Relaxed crystal structures

KBiF6 (R-3), relaxed in r2SCAN:
{"group": "R-3", "cell": {"a": 5.486, "c": 17.559}, "sites": [["K", "3a", 0, 0, 0], ["Bi", "3b", 0, 0, 0.5], ["F", "18f", 0.3448, 0.3772, 0.0995]]}

FrBiF6 (R-3), relaxed in r2SCAN:
{"group": "R-3", "cell": {"a": 8.077, "c": 8.347}, "sites": [["Fr", "3a", 0, 0, 0], ["Bi", "3b", 0, 0, 0.5], ["F", "18f", 0.0468, 0.2197, 0.642]]}

FrBiF6 (R-3), relaxed in PBEsol:
{"group": "R-3", "cell": {"a": 8.178, "c": 8.376}, "sites": [["Fr", "3a", 0, 0, 0], ["Bi", "3b", 0, 0, 0.5], ["F", "18f", 0.0619, 0.2221, 0.6426]]}

BiScF6 (R-3), relaxed in r2SCAN:
{"group": "R-3", "cell": {"a": 5.706, "c": 14.955}, "sites": [["Sc", "3a", 0, 0, 0], ["Bi", "3b", 0, 0, 0.5], ["F", "18f", 0.256, 0.3119, 0.0784]]}
